Relaxed structures: amorphous B55N35H10 at 2.595 g/cm³

A learned potential made each cell by melting and quenching, and DFT then relaxed it at 0 K.

A cell of the glass, at a fixed density (B59H11N38), relaxed in r2SCAN+rVV10:
108
Lattice="9.109 0 0 0 9.109 0 0 0 9.109" pbc="T T T"
N 1.707 7.635 0.243
N 6.384 1.246 0.304
N 2.83 2.728 0.267
B 8.506 4.312 0.365
B 2.462 1.258 0.451
B 1.225 6.328 0.497
N 4.549 4.586 0.643
B 5.971 5.002 0.594
N 2.22 5.232 0.709
B 3.619 5.623 0.766
N 3.703 0.37 0.944
B 3.955 3.266 0.862
N 0.517 3.357 0.872
N 7.017 3.808 0.873
B 0.146 1.819 0.964
B 5.326 7.215 0.98
H 8.02 7.852 0.98
N 8.948 5.758 1.064
N 3.968 6.94 1.184
B 2.923 7.989 1.162
N 1.308 0.991 1.454
N 6.354 6.242 1.465
B 7.859 6.765 1.491
B 6.921 0.964 1.662
N 4.467 2.552 1.986
N 8.104 1.827 2.061
B 4.002 1.23 2.193
B 7.271 3.06 2.174
B 0.961 3.697 2.347
B 2.085 5.066 2.276
B 0.439 5.351 2.414
B 1.142 9.099 2.419
H 5.407 8.351 2.565
N 2.183 8.02 2.668
H 1.767 2.747 2.834
B 6.35 9.073 2.812
B 5.042 3.528 2.89
B 6.395 6.319 3.01
N 7.803 6.838 3.102
N 6.328 2.944 3.259
B 1.63 6.583 3.257
N 0.055 0.026 3.454
N 3.621 0.869 3.528
B 8.752 1.522 3.531
B 4.557 4.936 3.561
B 7.644 8.313 3.572
B 8.895 4.232 3.712
B 2.813 4.981 3.738
B 3.179 8.611 3.67
H 5.881 0.542 3.843
B 0.928 2.722 3.848
B 8.99 6.102 3.777
N 5.362 6.114 3.92
B 6.295 1.753 4.232
B 7.415 3.49 4.321
N 7.715 1.884 4.636
N 3.622 7.828 4.731
B 0.071 8.264 4.704
B 3.88 1.482 4.849
B 1.822 4.036 4.871
B 0.966 6.861 4.908
B 3.565 4.224 4.991
N 7.801 8.346 5.08
B 0.524 5.097 5.218
B 2.676 6.862 5.212
B 4.758 6.865 5.187
N 5.232 2.006 5.332
B 1.451 1.871 5.409
B 5.191 3.604 5.434
N 6.574 4.123 5.365
H 6.641 5.129 5.367
N 2.809 1.449 5.8
B 8.081 1.416 5.988
B 3.658 5.818 5.987
B 7.194 7.538 6.067
N 0.383 1.431 6.294
N 5.73 7.524 6.331
B 0.271 6.235 6.443
H 5.382 8.49 6.379
B 2.531 3.916 6.538
B 4.084 4.34 6.542
N 7.972 6.613 6.791
B 5.642 1.682 6.909
N 7.063 1.097 6.961
H 2.259 7.867 7.12
B 3.185 1.045 7.164
B 0.393 4.583 7.171
H 1.039 6.232 7.381
B 5.417 4.29 7.46
N 4.543 0.857 7.572
N 1.548 3.888 7.582
B 7.456 5.591 7.633
H 0.472 8.513 7.582
B 0.692 0.994 7.684
B 5.298 6.934 7.729
N 5.843 2.991 7.835
H 4.105 6.794 7.754
N 8.364 4.571 8.019
B 1.648 8.365 8.035
N 2.093 0.775 8.126
N 6.062 5.552 8.099
B 7.501 1.139 8.313
N 8.806 1.294 8.73
H 6.668 8.168 8.847
B 4.935 0.369 8.932
N 5.657 8.027 8.903
B 6.4 2.722 9.064
B 1.801 3.709 9.06

A cell of the glass, at a fixed density (B61H11N38), relaxed in r2SCAN+rVV10:
110
Lattice="9.1643 0 0 0 9.1643 0 0 0 9.1643" pbc="T T T"
N 6.073 1.661 0.03
N 4.047 0.081 0.12
B 5.501 0.252 0.089
B 3.504 1.455 0.065
B 3.573 7.9 0.195
B 6.454 5.413 0.264
N 0.866 0.027 0.361
B 8.351 3.17 0.446
B 5.908 6.975 0.431
B 0.411 7.878 0.527
B 2.159 3.399 0.553
N 2.318 1.971 0.717
N 4.441 6.815 0.734
B 1.103 5.611 0.798
B 1.121 1.237 1.11
B 7.03 4.131 1.094
B 6.89 2.396 1.158
N 1.6 4.403 1.517
N 0.899 6.895 1.543
H 4.137 3.883 1.583
B 9.022 2.17 1.736
B 0.188 3.845 1.835
B 6.702 5.806 1.868
B 4.478 6.752 2.366
B 8.041 4.601 2.504
B 3.781 0.014 2.564
N 4.308 1.367 2.602
B 7.523 1.798 2.556
B 6.665 3.367 2.638
N 3.826 3.828 2.578
H 8.539 8.17 2.64
B 8.988 7.052 2.709
N 4.797 8.194 2.676
B 3.366 2.41 2.835
B 2.606 4.772 2.784
B 1.95 7.337 2.772
N 2.399 8.805 2.769
N 5.565 5.788 2.892
N 7.852 6.069 2.865
N 3.094 6.302 2.873
B 8.564 3.038 3.159
B 5.229 4.228 3.283
B 1.731 0.677 3.545
N 2.176 2.058 3.494
B 5.831 8.728 3.456
B 6.846 0.973 3.712
B 5.259 1.554 3.66
B 6.701 6.378 3.85
H 3.278 6.3 3.886
N 0.94 6.973 3.891
N 1.817 4.523 3.995
N 0.617 0.296 4.397
B 1.572 3.086 4.377
N 6.445 7.798 4.353
N 0.048 2.772 4.52
B 0.931 5.531 4.455
B 8.857 1.314 4.74
B 0.358 8.054 4.726
N 5.042 4.02 4.753
H 5.153 0.207 5.043
B 4.944 2.544 5.059
N 7.47 0.911 5.174
N 9.058 5.205 5.335
B 6.186 4.489 5.449
N 6.619 5.893 5.378
B 5.655 7.044 5.394
B 4.217 8.833 5.486
B 3.494 1.949 5.645
N 8.516 7.685 5.63
B 7.309 8.529 5.578
B 6.655 2.096 5.731
B 8.751 3.757 5.653
N 4.303 7.43 5.728
N 3.191 0.548 5.801
N 7.234 3.497 5.773
B 8.183 6.254 5.825
N 2.33 2.845 5.853
H 2.635 3.8 6.069
B 3.1 6.9 6.423
H 6.568 8.377 6.543
B 2.136 0.066 6.625
B 5.26 2.063 6.736
N 2.022 7.813 6.68
B 1.29 2.374 6.807
N 0.191 3.214 6.94
N 3.044 5.588 6.933
H 5.205 0.935 7.108
H 8.063 6.062 7.113
H 1.261 7.412 7.216
N 1.321 1.026 7.296
B 6.829 3.334 7.262
H 5.284 5.962 7.276
B 4.431 5.14 7.362
B 5.184 3.587 7.488
B 2.084 5.06 7.909
B 8.372 3.199 7.99
N 8.085 0.544 8.118
B 0.359 0.549 8.247
B 7.381 1.782 8.329
B 8.635 6.016 8.284
N 0.891 5.581 8.531
N 2.702 3.973 8.576
B 7.596 4.548 8.593
B 7.627 8.451 8.609
B 4.793 2.422 8.654
B 4.18 4.095 8.696
N 8.573 7.398 8.79
H 2.518 7.57 9
B 4.805 5.549 9.141
N 6.307 8.261 9.089

A cell of the glass, at a fixed density (B59H11N38), relaxed in r2SCAN+rVV10:
108
Lattice="9.109 0 0 0 9.109 0 0 0 9.109" pbc="T T T"
B 6.037 0.442 0.201
N 7.543 6.505 0.392
B 4.212 0.569 0.507
B 5.254 1.913 0.562
B 2.303 7.257 0.588
H 8.744 1.317 0.725
B 1.546 2.294 0.677
H 5.692 4.452 0.825
B 8.467 0 0.938
B 2.644 9.025 0.858
N 0.919 6.579 0.954
B 1.264 4.899 1.134
B 3.007 4.91 1.072
B 4.775 6.754 1.224
N 7.011 0.06 1.317
B 5.051 3.776 1.543
N 3.37 6.657 1.558
H 7.485 4.581 1.747
B 7.184 6.501 1.769
B 1.539 0.519 1.901
N 5.635 2.52 1.985
H 6.657 2.501 2.032
N 3.768 4.066 2.035
N 1.571 1.976 2.099
N 5.787 6.588 2.222
B 0.497 7.148 2.334
N 0.321 8.819 2.292
N 0.491 4.311 2.49
B 0.513 2.745 2.678
B 8.158 4.802 2.729
B 6.535 9.106 2.655
N 8.232 6.513 2.83
B 3.014 6.707 3
N 5.237 0.443 3.143
B 4.942 1.825 3.19
N 8.577 1.979 3.3
N 1.567 6.64 3.345
B 3.414 3.643 3.402
B 8.796 0.432 3.535
B 1.316 4.994 3.541
B 5.384 6.498 3.613
N 7.45 8.761 3.85
H 4.73 9.01 3.835
N 7.507 4.11 3.943
N 4.028 6.584 4.008
N 4.169 2.611 4.115
N 2.389 4.28 4.147
B 7.653 2.663 4.16
B 7.776 7.204 4.151
N 2.885 9.07 4.52
H 0.499 5.212 4.585
N 6.483 6.406 4.674
B 1.054 6.414 4.767
N 0.47 0.433 4.942
B 6.858 4.888 4.908
B 1.912 0.842 4.993
B 6.831 0.333 5.09
N 6.92 1.851 5.155
N 8.878 7.127 5.302
H 0.01 1.219 5.421
B 3.565 6.795 5.476
B 3.686 2.489 5.626
B 2.295 4.539 5.635
B 3.442 8.514 5.601
N 2.274 1.924 5.824
N 2.164 6.137 5.797
H 8.268 5.147 5.873
N 6.072 4.17 5.989
B 0.229 8.407 6.005
B 6.038 2.576 6.059
B 6.065 7.031 6.092
N 6.318 8.591 6.109
H 1.285 4.11 6.153
B 4.753 4.794 6.206
N 3.583 3.956 6.305
N 4.61 6.241 6.472
B 8.387 6.22 6.489
H 1.379 7.977 6.567
B 4.863 1.73 6.948
B 1.596 1.893 7.098
N 6.973 6.381 7.11
B 1.654 6.677 7.133
B 4.127 0.164 7.175
B 5.861 0.229 7.366
B 6.683 4.824 7.376
N 0.287 1.388 7.545
B 9.017 9.087 7.523
N 0.313 6.108 7.635
N 7.873 4.115 7.846
B 3.439 3.836 7.853
B 3.99 6.243 8.031
B 0.092 4.621 8.058
B 6.239 1.843 8.165
H 5.802 4.729 8.18
N 2.687 7.095 8.156
B 7.626 2.782 8.293
B 4.095 2.155 8.443
B 2.418 2.636 8.385
B 3.095 8.551 8.372
B 6.566 6.615 8.523
B 4.911 8.461 8.522
B 2.612 1.111 8.746
N 3.595 4.943 8.674
B 9.036 2.098 8.835
N 8.869 8.427 8.786
N 5.121 6.946 8.871
B 1.037 3.632 8.987
B 8.948 6.927 8.996

A cell of the glass, at a fixed density (B60H10N38), relaxed in r2SCAN+rVV10:
108
Lattice="9.1341 0 0 0 9.1341 0 0 0 9.1341" pbc="T T T"
B 5.447 4.783 0.104
B 4.11 9.132 0.099
B 8.243 7.514 0.35
N 2.818 4.131 0.437
B 1.284 0.552 0.565
B 2.896 2.367 0.602
B 3.97 5.177 0.613
N 8.005 8.932 0.624
N 1.466 1.952 0.761
B 8.486 4.869 1.086
N 8.365 6.469 1.345
N 6.077 1.918 1.397
B 7.435 2.508 1.507
N 4.091 8.761 1.476
B 1.865 4.365 1.577
N 3.66 6.193 1.612
N 0.5 4.088 1.663
B 6.021 4.701 1.695
H 6.205 5.944 1.798
H 1.084 8.019 1.849
N 0.982 9.037 1.848
N 7.349 4.064 1.924
B 8.532 0.18 2.018
B 0.677 2.501 1.981
B 4.312 7.401 2.033
N 3.686 2.121 2.101
B 3.418 0.625 2.3
B 5.155 2.175 2.349
N 8.43 1.764 2.376
B 3.686 5.189 2.709
B 8.091 6.965 2.704
N 2.621 4.319 2.768
H 1.227 6.545 2.937
B 1.914 0.439 3.009
H 6.147 0.154 3.129
B 5.937 5.959 3.138
N 8.071 8.343 3.062
N 1.554 2.049 3.245
B 2.807 2.909 3.181
N 5.028 4.745 3.228
N 5.181 7.21 3.15
B 7.847 4.457 3.285
N 7.428 5.901 3.649
N 5.691 2.415 3.747
B 8.187 2.111 3.855
N 6.054 0.06 4.147
H 3.928 0.881 4.1
H 1.106 2.216 4.146
B 4.878 3.539 4.052
B 1.353 6.877 4.087
N 1.581 8.606 4.141
N 8.242 3.506 4.241
H 0.561 8.71 4.152
B 5.179 8.029 4.326
B 7.638 8.852 4.415
N 3.517 3.082 4.531
B 5.38 1.28 4.609
N 8.175 1.098 4.864
B 2.491 5.838 5.048
B 3.702 1.683 5.072
B 7.611 6.312 5.144
B 0.184 6.999 5.344
B 2.955 4.182 5.449
N 7.901 7.767 5.455
N 4.499 7.864 5.506
B 1.981 8.752 5.528
B 8.325 3.9 5.646
B 3.768 6.636 5.845
B 1.452 4.952 6.068
B 8.893 5.419 6.08
B 2.781 0.871 6.178
H 1.835 1.636 6.179
B 4.719 1.254 6.341
B 8.106 1.417 6.273
B 7.191 5.246 6.367
N 1.168 7.749 6.356
B 5.112 2.994 6.65
B 2.155 6.611 6.637
N 8.156 2.857 6.716
B 6.659 3.634 6.691
B 5.008 8.586 6.798
B 7.57 8.15 6.947
B 2.345 3.799 6.95
B 4.089 4.371 6.994
N 4.556 5.884 6.974
B 5.954 6.356 7.247
N 7.963 0.434 7.284
N 6.21 7.763 7.304
H 2.215 2.716 7.36
B 8.562 5.777 7.665
B 3.601 6.896 7.663
B 0.699 8.108 7.696
B 2.789 0.382 7.777
B 4.953 1.79 8.022
N 3.952 8.325 7.988
B 8.143 3.26 8.143
B 6.76 4.914 8.108
N 8.627 7.237 8.069
B 5.412 3.538 8.15
B 2.492 4.673 8.235
N 2.374 6.187 8.17
N 1.506 9.002 8.452
B 7.875 0.761 8.698
N 8.26 4.671 8.663
N 3.625 1.38 8.765
H 1.934 6.693 8.936
B 6.14 1.927 9.099
N 7.735 2.222 9.084

A cell of the glass, at a fixed density (B59H11N38), relaxed in r2SCAN+rVV10:
108
Lattice="9.109 0 0 0 9.109 0 0 0 9.109" pbc="T T T"
N 6.16 2.717 0.034
N 8.332 1.52 0.178
H 3.668 5.63 0.263
B 4.496 8.334 0.265
H 5.031 0.573 0.39
N 7.107 6.367 0.411
B 0.383 4.652 0.594
B 6.064 5.36 0.582
N 1.441 8.072 0.632
B 2.888 8.756 0.681
N 8.336 3.925 0.972
B 2.026 6.567 1.001
N 2.352 2.855 1.098
B 3.625 2.145 1.175
B 5.996 2.873 1.544
B 8.585 1.483 1.569
N 0.971 5.587 1.562
B 7.29 7.013 1.681
B 5.254 8.049 1.745
N 6.029 4.491 1.791
H 5.003 6.816 1.759
H 2.833 6.771 1.891
N 6.747 8.287 1.937
B 0.622 8.168 2.006
N 4.661 2.419 2.225
B 8.855 3.037 2.224
H 3.859 4.662 2.27
N 8.894 0.317 2.415
B 1.523 2.896 2.409
B 7.446 4.616 2.361
B 3.048 8.722 2.371
B 0.083 6.632 2.579
B 4.798 4.068 2.737
B 7.189 2.389 2.757
N 7.734 6.13 2.76
N 4.399 8.734 2.965
B 7.428 9.03 2.952
B 1.341 5.254 3.055
N 1.784 8.476 3.142
B 4.98 1.249 3.262
N 7.886 3.563 3.311
B 0.921 0.555 3.414
N 1.91 4.001 3.493
N 6.546 1.085 3.58
N 1.712 1.775 3.61
H 2.918 4.145 3.636
N 0.939 6.32 3.81
B 4.418 7.568 4.006
N 5.526 6.722 4.103
B 7.006 6.73 4.077
N 4.998 4.166 4.238
B 1.8 7.451 4.335
N 4.315 1.753 4.534
N 7.616 8.234 4.459
H 0.296 0.576 4.608
B 1.452 2.958 4.577
B 2.797 1.705 4.724
N 3.217 7.132 4.716
B 6.566 0.172 4.807
H 7.588 4.691 4.771
B 5.473 5.459 4.905
B 4.817 3.07 5.101
N 7.054 5.497 5.152
B 8.8 8.742 5.325
H 7.159 2.963 5.445
B 4.358 0.832 5.734
N 0.897 7.86 5.732
B 3.328 6.241 5.826
N 5.518 9.08 5.772
B 0.535 2.83 6.041
B 2.254 2.681 6.147
B 8.838 1.216 6.173
B 2.729 0.917 6.306
B 7.933 2.731 6.306
N 4.66 5.689 6.283
B 7.594 6.106 6.315
B 0.878 6.419 6.288
N 2.16 5.821 6.53
B 4.888 2.959 6.818
N 8.875 5.677 6.77
B 1.422 8.783 6.903
B 1.265 1.471 7.017
N 6.78 7.048 7.105
B 5.878 8.495 7.116
B 9.034 4.185 7.186
B 4.529 4.533 7.289
B 3.218 3.385 7.4
B 3.936 1.714 7.503
B 5.436 6.393 7.456
H 2.631 8.005 7.546
N 7.671 3.508 7.612
B 2.3 5.076 7.818
N 6.473 0.483 7.946
B 6.128 3.717 7.949
N 4.787 7.663 7.99
H 1.29 1.743 8.206
B 5.566 1.548 8.372
N 1.042 4.308 8.412
N 5.458 5.123 8.382
B 7.503 7.152 8.414
B 3.37 7.473 8.368
N 8.417 8.24 8.529
B 0.727 8.343 8.473
B 7.744 0.397 8.573
B 2.113 3.218 8.822
N 2.881 6.085 8.904
B 7.733 2.871 9.033
B 3.929 1.039 9.082

A cell of the glass, at a fixed density (B58H11N37), relaxed in r2SCAN+rVV10:
106
Lattice="9.0448 0 0 0 9.0448 0 0 0 9.0448" pbc="T T T"
B 2.821 2.374 0.079
B 4.473 3.719 0.05
B 5.65 8.204 0.077
B 8.458 2.125 0.157
N 5.78 3.119 0.158
B 3.609 7.114 0.272
B 0.619 8.217 0.31
N 2.62 6.013 0.474
N 4.937 7.18 0.836
B 6.103 2.13 1.087
N 3.418 3.422 1.063
N 7.45 1.742 1.211
B 1.365 6.851 1.169
N 0.183 5.911 1.343
B 3.045 4.876 1.584
N 6.713 5.604 1.574
B 5.323 6.005 1.579
B 7.896 6.408 1.576
B 8.879 8.571 1.779
N 5.021 1.64 1.969
H 0.723 1.346 2.058
B 3.817 2.449 2.073
B 0.453 4.784 2.126
N 7.775 7.722 2.168
B 7.046 4.416 2.276
N 4.301 5.282 2.351
N 8.397 4.003 2.503
B 7.766 1.425 2.614
N 1.879 7.141 2.599
N 0.132 0.734 2.653
N 1.83 4.649 2.757
H 2.368 8.002 2.789
B 6.716 8.093 3.022
B 5.368 0.945 3.112
N 6.098 3.797 3.14
N 2.98 2.356 3.22
N 6.74 0.493 3.393
B 2.124 6.018 3.401
B 8.383 3.013 3.542
B 4.914 4.533 3.498
N 5.586 7.446 3.648
B 1.979 3.363 3.694
H 5.637 6.453 3.811
B 3.048 1.171 3.949
B 6.812 2.908 4.027
N 4.364 0.517 4.095
B 0.496 1.035 4.12
N 0.644 2.615 4.113
H 0.018 5.757 4.27
B 4.435 8.03 4.265
N 1.872 0.581 4.602
H 1.97 8.597 4.673
B 8.022 6.04 4.755
N 2.529 6.094 4.806
B 7.093 0.443 4.916
H 6.183 2.363 4.874
N 4.639 4.707 4.916
H 7.723 7.187 4.868
N 8.473 0.599 5.125
H 0.709 7.516 5.146
N 2.252 3.777 5.237
N 7.199 5.034 5.213
B 7.81 3.706 5.264
B 3.352 7.302 5.285
B 0.763 3.36 5.441
B 3.236 4.948 5.507
B 4.764 0.745 5.609
B 1.586 6.921 5.656
B 5.818 5.097 5.777
N 6.053 0.293 5.943
B 1.985 1.053 6.056
H 6.102 7.389 6.089
B 2.507 2.725 6.277
B 8.807 1.124 6.414
B 3.584 1.427 6.594
B 8.487 3 6.584
N 5.726 6.579 6.577
B 0.935 2.174 6.814
B 4.158 6.781 6.793
B 2.606 7.791 6.799
N 3.464 5.384 7.029
H 8.577 7.946 7.06
N 1.474 6.761 7.183
N 5.94 4.5 7.29
B 6.728 5.808 7.423
B 2.426 0.226 7.549
B 6.166 0.394 7.524
B 3.606 2.831 7.582
H 6.595 1.493 7.724
B 4.412 4.433 7.693
N 8.139 5.858 7.788
B 0.071 7.043 7.774
B 1.834 3.115 7.935
B 9.024 0.914 8.025
B 2.188 5.593 7.955
N 8.067 3.338 8.129
N 1.243 4.457 8.075
B 8.878 4.627 8.09
B 3.68 8.157 8.054
B 6.617 3.55 8.162
N 4.844 0.144 8.333
B 3.731 1.162 8.311
N 6.853 8.375 8.411
B 8.242 8.407 8.379
N 1.281 0.35 8.574
B 1.107 1.809 9.028
